Relaxed surfaces of CaF2 (Fm-3m)

Miller indices refer to the conventional cell with roughly a = 5.5 Å. A slab's termination, or an adsorbate's site, needn't be the most stable one. Unless it was free, the lattice is the bulk crystal's, which may come from another functional.

A (100) slab (10 Ca and 20 F atoms), relaxed in r2SCAN:
30
Lattice="3.8464 0 0 0 7.6929 0 0 0 31.339" pbc="T T F"
F 0 1.956 7.825
Ca 1.923 1.942 8.924
F 1.923 0.015 10.278
F 1.923 3.857 10.317
F 0 1.937 10.376
Ca 0 0.088 11.583
Ca 0 3.77 11.604
F 0 5.776 12.705
F 1.923 0.021 12.991
F 0 1.929 13.018
F 1.923 3.839 13.043
Ca 1.923 5.777 14.255
Ca 1.923 1.932 14.357
F 0 5.754 15.537
F 0 1.939 15.685
F 1.923 7.677 15.654
F 1.923 3.862 15.802
Ca 0 7.684 16.982
Ca 0 3.839 17.084
F 0 1.903 18.348
F 0 5.777 18.296
F 1.923 7.687 18.321
F 1.923 3.84 18.634
Ca 1.923 5.846 19.735
Ca 1.923 1.835 19.756
F 0 5.759 21.022
F 1.923 7.68 20.963
F 0 1.909 21.061
Ca 0 7.674 22.415
F 1.923 7.66 23.514

A (100) slab (5 Ca and 10 F atoms), relaxed in r2SCAN:
15
Lattice="3.8464 0 0 0 3.8464 0 0 0 28.6192" pbc="T T F"
F 0 1.923 7.772
Ca 0 0 8.845
F 1.923 0 10.031
F 0 1.923 10.373
Ca 1.923 1.923 11.584
F 1.923 0 12.901
F 0 1.923 12.991
Ca 0 0 14.31
F 0 1.923 15.628
F 1.923 0 15.718
Ca 1.923 1.923 17.035
F 0 1.923 18.246
F 1.923 0 18.589
Ca 0 0 19.774
F 0 1.923 20.847

A (100) slab with Ca beyond the crystal's formula (6 Ca and 10 F atoms, net moment 0.2 μB), relaxed in r2SCAN:
16
Lattice="3.8464 0 0 0 3.8464 0 0 0 28.6192" pbc="T T F"
Ca 0 0 7.539
F 1.923 0 8.872
F 0 1.923 8.872
Ca 1.923 1.923 10.23
F 1.923 0 11.59
F 0 1.923 11.59
Ca 0 0 12.95
F 1.923 0 14.31
F 0 1.923 14.31
Ca 1.923 1.923 15.669
F 1.923 0 17.029
F 0 1.923 17.029
Ca 0 0 18.39
F 1.923 0 19.747
F 0 1.923 19.747
Ca 1.923 1.923 21.08

A (100) slab with F10 beyond the crystal's formula (6 Ca and 22 F atoms), relaxed in r2SCAN:
28
Lattice="5.4397 0 0 0 5.4397 0 0 0 28.6192" pbc="T T F"
F 0.76 1.453 8.243
F 3.647 5.005 8.253
F 0.779 2.667 8.961
F 3.457 3.96 9.185
F 0.938 4.51 10.452
F 4.836 0.619 10.641
F 3.188 2.235 10.765
Ca 2.734 0.069 11.605
Ca 5.368 2.71 11.605
F 1.335 1.361 12.883
F 1.38 4.06 12.949
F 4.078 4.105 12.882
F 4.076 1.364 13.079
Ca 0 0 14.31
Ca 2.72 2.72 14.31
F 1.364 4.076 15.54
F 1.361 1.334 15.737
F 4.06 1.379 15.67
F 4.105 4.079 15.736
Ca 0.072 2.73 17.014
Ca 2.705 5.371 17.014
F 2.252 3.204 17.854
F 0.604 4.821 17.978
F 4.502 0.93 18.167
F 1.983 1.48 19.434
F 4.661 2.773 19.659
F 1.793 0.435 20.367
F 4.679 3.987 20.376

A (100) slab with F10 beyond the crystal's formula (6 Ca and 22 F atoms, net moment 2 μB), relaxed in r2SCAN:
28
Lattice="5.4397 0 0 0 5.4397 0 0 0 28.6192" pbc="T T F"
F 0.616 1.392 8.252
F 3.345 5.082 8.643
F 0.657 2.621 8.933
F 3.332 3.907 9.494
F 0.902 4.524 10.392
F 5.007 0.479 10.755
F 3.204 2.216 10.82
Ca 2.745 0.086 11.605
Ca 5.344 2.698 11.626
F 1.338 1.365 12.902
F 1.37 4.068 12.915
F 4.071 4.106 12.898
F 4.08 1.357 13.095
Ca 0 0 14.31
Ca 2.72 2.72 14.31
F 1.359 4.082 15.524
F 1.369 1.334 15.721
F 4.07 1.372 15.705
F 4.101 4.075 15.717
Ca 0.096 2.742 16.994
Ca 2.695 5.354 17.014
F 2.236 3.224 17.799
F 0.433 4.961 17.865
F 4.538 0.916 18.227
F 2.107 1.533 19.125
F 4.783 2.819 19.686
F 2.094 0.358 19.976
F 4.824 4.047 20.367

A (100) slab with Ca3 beyond the crystal's formula (7 Ca and 8 F atoms), relaxed in r2SCAN:
15
Lattice="3.8464 0 0 0 3.8464 0 0 0 31.339" pbc="T T F"
Ca 0 0 7.193
Ca 1.923 1.923 10.273
F 1.923 0 11.593
F 0 1.923 11.593
Ca 0 0 12.949
F 1.923 0 14.309
F 0 1.923 14.309
Ca 1.923 1.923 15.67
F 1.923 0 17.03
F 0 1.923 17.03
Ca 0 0 18.39
F 1.923 0 19.746
F 0 1.923 19.746
Ca 1.923 1.923 21.066
Ca 0 0 24.146

A (100) slab with F4 beyond the crystal's formula (4 Ca and 12 F atoms), relaxed in r2SCAN:
16
Lattice="3.8464 0 0 0 3.8464 0 0 0 31.339" pbc="T T F"
F 0.92 1.603 9.269
F 3.79 2.61 9.837
F 2.532 0 10.704
Ca 1.704 1.922 11.597
F 3.589 1.921 12.821
F 1.591 3.846 13.07
Ca 3.526 3.845 14.305
F 3.517 1.922 15.578
F 1.594 3.846 15.759
Ca 1.603 1.922 17.032
F 3.515 1.921 18.266
F 1.666 0 18.518
Ca 3.627 3.845 19.741
F 0.602 1.921 20.636
F 1.858 3.166 21.507
F 2.832 0.327 22.07
